Relaxed point defects in ScTiNiSi2 (C2/m)

Each is one defect in a periodic cell, named by the atoms that it adds and removes. Nearby atoms may have rearranged, and its site needn't be the most stable one. Unless it was free, the lattice is the bulk crystal's, which may come from another functional.

One Sc vacancy (Ni12Sc11Si24Ti12), relaxed in r2SCAN:
59
Lattice="-9.3778 0 0.0767 0.3596 5.8744 8.1015 -0.7193 0 -16.2029" pbc="T T T"
Ti -8.884 0 -15.309
Si -6.163 0 -15.243
Ni -4.894 0 -13.306
Ni -9.569 1.957 -13.26
Si -3.917 1.922 -12.752
Si -8.697 0 -12.628
Si -1.768 1.933 -11.583
Si -6.489 0 -11.524
Ni -0.863 0 -10.913
Ni -5.559 1.952 -10.944
Sc -3.594 0 -10.731
Sc -3.619 3.906 -10.7
Sc -8.307 1.97 -10.623
Si -4.3 1.951 -9.007
Si -8.971 0 -8.936
Ti -1.611 1.974 -8.868
Si -9.021 3.918 -8.917
Ti -6.286 0 -8.842
Ti -6.312 3.915 -8.833
Ti -3.8 0 -7.293
Ti -3.819 3.91 -7.295
Si -1.112 0 -7.179
Ti -8.494 1.973 -7.243
Si -5.794 1.96 -7.137
Si -1.149 4.022 -7.088
Sc -1.778 1.952 -5.495
Sc -6.473 0 -5.444
Sc -6.48 3.916 -5.443
Ni -9.203 0 -5.189
Ni -4.516 1.977 -5.209
Ni -9.21 3.917 -5.159
Si -3.557 3.952 -4.651
Si -3.632 0 -4.605
Si -8.316 1.954 -4.547
Si -1.422 0 -3.476
Si -1.409 3.941 -3.481
Si -6.105 1.959 -3.427
Ni -5.219 0 -2.798
Ni -0.534 1.963 -2.834
Ni -5.199 3.922 -2.843
Sc -3.26 1.968 -2.598
Sc -7.944 0 -2.52
Sc -7.948 3.904 -2.521
Si -3.933 0 -0.891
Si -3.94 3.923 -0.905
Ti -1.25 0 -0.8
Si -8.662 1.957 -0.815
Ti -1.251 3.901 -0.767
Ti -5.952 1.96 -0.732
Ti -3.459 1.964 0.806
Ti -8.134 3.901 0.859
Si -0.789 1.852 1.013
Si -5.434 3.914 0.965
Sc -1.418 3.923 2.606
Sc -6.121 1.958 2.658
Ni -4.156 3.897 2.892
Si -7.956 3.92 3.555
Si -5.745 3.915 4.674
Ni -0.174 3.912 5.267

One Ti vacancy (Ni12Sc12Si24Ti11), relaxed in r2SCAN:
59
Lattice="-9.3778 0 0.0767 0.3596 5.8744 8.1015 -0.7193 0 -16.2029" pbc="T T T"
Si -6.037 0 -15.283
Sc -2.119 0 -13.572
Ni -4.876 0 -13.326
Ni -9.608 1.983 -13.158
Si -8.677 0 -12.669
Si -3.993 1.96 -12.692
Si -6.472 0 -11.542
Si -1.821 1.959 -11.517
Ni -0.882 0 -10.974
Ni -5.581 1.963 -10.902
Sc -3.64 0 -10.686
Sc -3.605 3.916 -10.676
Sc -8.299 1.977 -10.627
Si -9.001 0 -8.98
Si -4.288 1.95 -8.988
Ti -1.606 1.961 -8.856
Si -8.979 3.936 -8.9
Ti -6.23 3.896 -8.875
Ti -6.306 0 -8.827
Ti -3.788 0 -7.29
Ti -8.471 1.892 -7.258
Ti -3.763 3.893 -7.286
Si -1.106 0 -7.177
Si -5.809 1.964 -7.147
Si -1.072 3.907 -7.14
Sc -6.457 0 -5.465
Sc -1.779 1.949 -5.481
Sc -6.494 3.93 -5.474
Ni -4.511 1.964 -5.251
Ni -9.204 0 -5.185
Ni -9.249 3.891 -5.057
Si -3.64 0 -4.583
Si -8.28 1.943 -4.566
Si -3.634 3.914 -4.591
Si -6.073 1.949 -3.455
Si -1.414 0 -3.447
Si -1.461 3.915 -3.416
Ni -0.493 1.976 -2.862
Ni -5.222 3.912 -2.8
Ni -5.219 0 -2.732
Sc -7.932 0 -2.553
Sc -3.245 1.958 -2.575
Sc -7.939 3.897 -2.526
Si -3.837 0 -0.884
Si -3.928 3.924 -0.886
Ti -1.19 0 -0.771
Si -8.62 1.938 -0.799
Ti -5.871 1.978 -0.774
Ti -1.247 3.913 -0.755
Ti -3.404 1.981 0.816
Ti -8.112 3.982 0.843
Si -0.713 1.967 0.961
Si -5.45 3.911 0.954
Sc -6.134 1.944 2.628
Sc -1.419 3.926 2.621
Ni -4.151 3.91 2.85
Si -7.92 3.931 3.536
Si -5.713 3.926 4.647
Ni -0.134 3.898 5.24

One Ni vacancy (Ni11Sc12Si24Ti12), relaxed in r2SCAN:
59
Lattice="-9.3778 0 0.0767 0.3596 5.8744 8.1015 -0.7193 0 -16.2029" pbc="T T T"
Ti -8.833 0 -15.376
Si -6.15 0 -15.244
Sc -2.136 0 -13.565
Ni -4.883 0 -13.321
Ni -9.576 1.947 -13.241
Si -8.647 0 -12.739
Si -3.982 1.95 -12.68
Si -6.497 0 -11.534
Si -1.754 1.88 -11.546
Ni -5.583 1.944 -10.909
Sc -3.576 0 -10.668
Sc -8.344 1.931 -10.65
Sc -3.62 3.91 -10.684
Si -4.309 1.957 -8.993
Si -8.984 3.912 -8.955
Si -9.026 0 -8.938
Ti -6.315 0 -8.844
Ti -1.627 1.997 -8.839
Ti -6.303 3.912 -8.835
Ti -3.798 0 -7.286
Ti -3.789 3.916 -7.28
Si -1.117 0 -7.167
Ti -8.496 1.961 -7.242
Si -1.091 3.927 -7.156
Si -5.807 1.953 -7.14
Sc -1.786 1.968 -5.471
Sc -6.466 3.909 -5.46
Sc -6.476 0 -5.436
Ni -9.218 0 -5.16
Ni -4.522 1.959 -5.224
Ni -9.216 3.927 -5.14
Si -3.63 0 -4.588
Si -8.308 1.958 -4.558
Si -3.622 3.924 -4.578
Si -1.419 0 -3.458
Si -6.116 1.965 -3.422
Si -1.395 3.995 -3.444
Ni -5.223 0 -2.8
Ni -0.538 1.981 -2.845
Ni -5.224 3.931 -2.808
Sc -3.26 1.964 -2.583
Sc -7.954 0 -2.538
Sc -7.984 3.944 -2.549
Si -3.936 0 -0.891
Si -8.624 1.962 -0.854
Si -3.95 3.917 -0.891
Ti -1.247 0 -0.771
Ti -5.944 1.963 -0.734
Ti -1.268 3.877 -0.738
Ti -3.429 1.959 0.822
Si -0.731 1.947 0.946
Ti -8.136 3.913 0.859
Si -5.447 3.921 0.962
Sc -6.107 1.965 2.642
Sc -1.426 3.907 2.63
Ni -4.162 3.916 2.878
Si -7.949 3.917 3.543
Si -5.756 3.909 4.68
Ni -0.179 3.894 5.256

One Si vacancy (Ni12Sc12Si23Ti12), relaxed in r2SCAN:
59
Lattice="-9.3778 0 0.0767 0.3596 5.8744 8.1015 -0.7193 0 -16.2029" pbc="T T T"
Ti -8.858 0 -15.371
Si -6.179 0 -15.255
Sc -2.147 0 -13.567
Ni -4.879 0 -13.363
Ni -9.565 1.86 -13.227
Si -4.003 1.95 -12.675
Si -1.781 1.949 -11.558
Si -6.385 0 -11.523
Ni -0.877 0 -10.975
Ni -5.579 1.97 -10.865
Sc -3.603 0 -10.661
Sc -8.327 1.922 -10.676
Sc -3.613 3.914 -10.676
Si -8.989 0 -8.953
Si -4.287 1.962 -8.968
Si -8.976 3.914 -8.97
Ti -1.599 1.964 -8.865
Ti -6.295 0 -8.835
Ti -6.298 3.9 -8.841
Ti -3.792 0 -7.278
Ti -8.478 1.973 -7.254
Ti -3.797 3.927 -7.282
Si -1.103 0 -7.164
Si -1.087 3.942 -7.168
Si -5.794 1.964 -7.12
Sc -1.768 1.978 -5.482
Sc -6.478 0 -5.441
Sc -6.497 3.943 -5.441
Ni -9.197 0 -5.168
Ni -4.514 1.962 -5.209
Ni -9.206 4.014 -5.125
Si -3.609 0 -4.605
Si -8.311 2 -4.567
Si -3.644 3.925 -4.573
Si -1.422 0 -3.469
Si -1.421 3.925 -3.457
Si -6.109 1.967 -3.429
Ni -0.522 1.958 -2.854
Ni -5.208 0 -2.837
Ni -5.219 3.904 -2.763
Sc -3.254 1.96 -2.574
Sc -7.967 3.953 -2.574
Sc -7.947 0 -2.548
Si -3.953 0 -0.9
Si -8.617 1.96 -0.869
Si -3.927 3.912 -0.867
Ti -1.243 0 -0.783
Ti -1.239 3.91 -0.763
Ti -5.939 1.974 -0.739
Ti -3.438 1.947 0.819
Ti -8.118 3.901 0.848
Si -0.727 1.933 0.933
Si -5.434 3.91 0.982
Sc -1.409 3.896 2.62
Sc -6.137 1.932 2.66
Ni -4.154 3.913 2.892
Si -7.951 3.875 3.534
Si -5.749 3.907 4.672
Ni -0.162 3.917 5.248
